Relaxed surfaces of CoGaAl2 (P42/mnm)

Miller indices refer to the conventional cell with roughly a = 6.1 Å, c = 6.3 Å. A slab's termination, or an adsorbate's site, needn't be the most stable one. Unless it was free, the lattice is the bulk crystal's, which may come from another functional.

A (111) slab (24 Al, 12 Co and 12 Ga atoms), relaxed in r2SCAN+rVV10 with the first 16 atoms held:
48
Lattice="8.7058 0 0 4.3529 7.6647 0 0 0 24.0945" pbc="T T F"
Al 8.706 2.361 10.593
Ga 6.529 4.081 10.785
Ga 10.882 4.081 10.785
Al 4.353 5.801 10.977
Al 2.995 1.503 11.651
Al 5.711 1.503 11.651
Co 8.706 7.166 11.868
Al 8.706 4.871 12.325
Co 7.39 2.845 12.576
Co 10.022 2.845 12.576
Ga 6.529 6.677 12.576
Ga 10.882 6.677 12.576
Al 8.706 0.819 12.828
Co 4.353 6.188 13.284
Al 2.995 4.186 13.502
Al 5.711 4.186 13.502
Al 4.353 5.239 7.03
Ga 6.413 6.644 7.059
Ga 10.999 6.644 7.059
Al 8.706 7.414 7.531
Al 7.384 4.071 8.178
Al 10.028 4.071 8.178
Co 8.706 2.127 8.349
Ga 2.226 1.465 8.614
Ga 6.48 1.465 8.614
Al 4.353 7.448 8.805
Co 3.063 5.325 9.05
Co 5.643 5.325 9.05
Al 4.353 3.311 9.223
Co 4.353 0.999 9.597
Al 7.318 6.692 9.91
Al 10.093 6.692 9.91
Al 8.706 7.497 14.149
Ga 2.229 1.667 14.375
Ga 6.477 1.667 14.375
Al 8.706 3.284 14.56
Co 4.353 4.633 15.43
Al 5.737 6.609 15.373
Al 11.674 6.609 15.373
Co 3.101 0.362 16.027
Co 5.605 0.362 16.027
Al 4.353 2.387 16.154
Ga 6.476 4.261 16.472
Ga 10.935 4.261 16.472
Al 8.706 5.977 16.564
Co 8.706 3.549 16.759
Al 1.41 1.68 16.936
Al 7.295 1.68 16.936

A (111) slab (24 Al, 12 Co and 12 Ga atoms), relaxed in r2SCAN+rVV10:
48
Lattice="8.7058 0 0 4.3529 7.6647 0 0 0 24.7684" pbc="T T F"
Ga 6.947 1.213 7.134
Al 0.832 1.263 7.608
Al 5.712 6.257 7.942
Al 11.683 6.339 8.026
Al 4.283 2.02 8.211
Co 4.311 4.423 8.183
Ga 6.521 3.697 8.348
Ga 10.816 3.749 8.353
Co 2.875 0.113 8.817
Co 5.606 0.065 8.824
Al 8.619 5.728 8.778
Co 8.698 3.336 9.336
Al 7.386 1.344 9.737
Al 1.479 1.5 10.023
Al 4.282 4.798 10.394
Ga 6.547 6.488 10.603
Ga 10.693 6.503 10.616
Al 4.235 0.679 10.695
Al 7.231 3.909 11.236
Al 10.008 3.955 11.286
Co 8.627 1.986 11.732
Al 4.279 7.308 12.056
Ga 6.411 1.456 12.209
Co 5.642 5.317 12.384
Co 11.626 5.317 12.384
Ga 2.058 1.514 12.559
Al 4.279 3.325 12.712
Co 4.274 0.983 13.036
Al 7.231 6.725 13.532
Al 10.008 6.679 13.482
Al 8.588 2.29 14.073
Ga 6.547 4.146 14.165
Ga 10.693 4.131 14.152
Al 4.282 5.836 14.374
Al 5.832 1.469 14.746
Al 3.033 1.625 15.032
Co 8.698 7.298 15.432
Co 9.959 2.904 15.945
Co 7.228 2.856 15.951
Al 8.619 4.906 15.99
Ga 6.521 6.937 16.42
Ga 10.816 6.885 16.415
Al 8.636 0.949 16.557
Co 4.311 6.211 16.585
Al 2.977 4.294 16.742
Al 5.712 4.377 16.827
Al 5.185 1.706 17.161
Ga 2.594 1.756 17.635

A (001) slab (32 Al, 16 Co and 16 Ga atoms), relaxed in r2SCAN+rVV10 with the first 24 atoms held:
64
Lattice="6.1559 0 0 0 12.3118 0 0 0 26.6374" pbc="T T F"
Ga 3.078 0 11.794
Co 0.931 0.931 11.794
Ga 0 3.078 11.794
Co 5.225 5.225 11.794
Ga 3.078 6.156 11.794
Co 0.931 7.086 11.794
Ga 0 9.234 11.794
Co 5.225 11.381 11.794
Al 5.196 0.96 13.319
Al 0.96 5.196 13.319
Al 5.196 7.116 13.319
Al 0.96 11.352 13.319
Al 2.118 2.118 13.423
Al 4.038 4.038 13.423
Al 2.118 8.274 13.423
Al 4.038 10.194 13.423
Ga 3.078 0 14.948
Co 4.009 2.147 14.948
Ga 0 3.078 14.948
Co 2.147 4.009 14.948
Ga 3.078 6.156 14.948
Co 4.009 8.303 14.948
Ga 0 9.234 14.948
Co 2.147 10.164 14.948
Al 2.109 1.997 7.256
Al 4.161 4.049 7.258
Al 2.109 8.153 7.256
Al 4.161 10.205 7.258
Al 0.441 5.713 7.66
Al 0.441 11.869 7.66
Ga 0.006 2.893 8.346
Ga 3.259 6.151 8.347
Ga 0.006 9.049 8.346
Ga 3.259 12.307 8.347
Co 2.102 4.054 8.555
Co 2.102 10.21 8.555
Co 3.969 2.188 8.717
Co 3.969 8.344 8.717
Al 5.269 0.886 10.143
Al 2.074 2.133 10.122
Al 4.023 4.082 10.123
Al 5.269 7.042 10.143
Al 2.074 8.289 10.122
Al 4.023 10.238 10.123
Al 1.008 5.148 10.306
Al 1.008 11.304 10.306
Al 2.127 2.125 16.457
Al 4.031 4.029 16.457
Al 2.127 8.281 16.457
Al 4.031 10.185 16.457
Al 5.162 0.994 16.673
Al 0.994 5.162 16.673
Al 5.162 7.15 16.673
Al 0.994 11.318 16.673
Co 0.973 0.972 17.98
Co 5.184 5.183 17.98
Co 0.973 7.128 17.98
Co 5.184 11.339 17.98
Ga 3.079 0 18.301
Ga 0 3.077 18.301
Ga 3.079 6.156 18.301
Ga 0 9.233 18.301
Al 6.15 0.006 19.726
Al 6.15 6.161 19.726

A (212) slab (40 Al, 20 Co and 20 Ga atoms), relaxed in r2SCAN+rVV10 with the first 29 atoms held:
80
Lattice="8.8145 0 0 -4.2992 13.0764 0 0 0 23.7116" pbc="T T F"
Al 2.678 0.429 10.02
Co 1.716 10.269 10.025
Ga 0.108 1.485 10.121
Al 5.011 6.992 10.089
Ga 2.366 8.023 10.121
Al 6.352 2.54 10.222
Co 3.016 5.776 10.218
Al -0.28 9.054 10.153
Co -2.691 9.123 10.435
Al 2.787 12.415 10.41
Al 0.604 5.901 10.479
Ga 6.773 5.125 11.158
Ga 0.216 11.663 11.158
Al 4.127 4.348 11.837
Co 7.423 1.126 11.882
Al -2.354 10.911 11.906
Co 1.716 4.473 12.099
Al -1.621 7.709 12.094
Al 5.011 1.196 12.163
Ga 2.366 2.227 12.195
Al -0.28 3.258 12.228
Ga 4.623 8.765 12.195
Al 2.053 9.821 12.296
Co -1.284 13.057 12.292
Co 6.123 3.327 12.509
Al 2.787 6.619 12.484
Al 0.604 0.105 12.553
Ga 0.216 5.867 13.232
Ga 2.474 12.405 13.232
Ga 2.118 3.875 7.197
Ga 4.616 10.001 7.198
Ga 6.549 0.687 7.706
Al -0.446 2.73 7.708
Al 2.069 9.302 7.818
Al 4.038 1.827 7.943
Al 2.434 6.357 7.949
Ga 0.047 7.364 7.929
Al -3.77 12.828 7.899
Co -1.354 12.799 7.95
Co 6.106 3.001 8.045
Al -2.421 8.356 8.108
Co 3.067 11.536 8.163
Al 0.654 11.677 8.305
Co 1.596 1.895 8.385
Al 7.071 5.078 8.384
Ga 4.435 4.459 8.754
Ga -2 10.853 8.861
Co -1.421 6.899 9.806
Al 2.042 3.595 9.895
Al 4.137 10.192 9.853
Co 3.157 8.395 13.97
Al -0.206 11.644 13.966
Al 6.545 5.056 14.063
Al 4.17 10.603 14.074
Al 7.182 1.866 14.179
Al 0.794 8.366 14.168
Ga -1.802 9.491 14.232
Co -2.585 11.736 14.243
Ga 4.681 3.021 14.278
Al 2.108 4.107 14.335
Co -1.239 7.241 14.309
Co 1.758 10.607 14.57
Al 2.714 0.833 14.679
Al 5.126 7.388 14.868
Ga -3.911 13.058 15.728
Ga 2.575 6.836 15.819
Co 3.176 2.722 15.918
Al 2.279 12.371 15.993
Al -0.091 5.814 16.082
Co 6.38 5.877 16.183
Al 3.168 9.419 16.267
Al -3.13 10.423 16.288
Co 7.464 1.405 16.353
Al 0.782 2.586 16.424
Co 1.933 4.735 16.461
Al 4.352 4.763 16.496
Ga 0.497 9.704 16.452
Al 5.143 1.689 16.581
Al -1.626 8.114 16.622
Ga 7.068 3.709 16.707

A (101) slab (24 Al, 12 Co and 12 Ga atoms), relaxed in r2SCAN+rVV10 with the first 16 atoms held:
48
Lattice="6.1559 0 0 0 8.8145 0 0 0 26.7868" pbc="T T F"
Ga 3.078 0.216 11.416
Ga 0 4.623 11.416
Al 5.196 2.053 11.867
Al 4.038 6.46 11.867
Co 0.931 3.124 12.953
Co 2.147 7.531 12.953
Al 0.96 0.712 13.241
Al 2.118 5.119 13.241
Ga 3.078 2.474 13.619
Ga 0 6.881 13.619
Al 5.196 4.235 13.997
Al 4.038 8.643 13.997
Co 5.225 1.824 14.285
Co 4.009 6.231 14.285
Al 0.96 2.895 15.371
Al 2.118 7.302 15.371
Ga 5.886 0.209 7.162
Ga 3.348 4.616 7.162
Al 4.07 2.001 7.453
Al 5.164 6.408 7.453
Co 2.222 3.068 8.578
Co 0.856 7.476 8.578
Al 2.112 0.638 8.742
Al 0.966 5.045 8.742
Ga 0.004 2.415 8.97
Ga 3.073 6.822 8.97
Al 4.047 4.105 9.734
Al 5.187 8.512 9.734
Co 4.013 1.706 9.919
Co 5.221 6.113 9.919
Al 2.032 2.708 10.922
Al 1.046 7.115 10.922
Ga 0.004 0.437 15.967
Ga 3.073 4.844 15.967
Al 4.074 2.264 16.244
Al 5.16 6.672 16.244
Co 2.137 3.188 17.35
Co 0.941 7.595 17.35
Al 2.247 0.692 17.639
Al 0.831 5.1 17.639
Ga 0.083 2.522 18.355
Ga 2.995 6.929 18.355
Co 4.097 1.856 18.493
Al 4.09 4.222 18.488
Co 5.137 6.263 18.493
Al 5.144 8.63 18.488
Al 2.312 2.481 19.721
Al 0.766 6.888 19.721
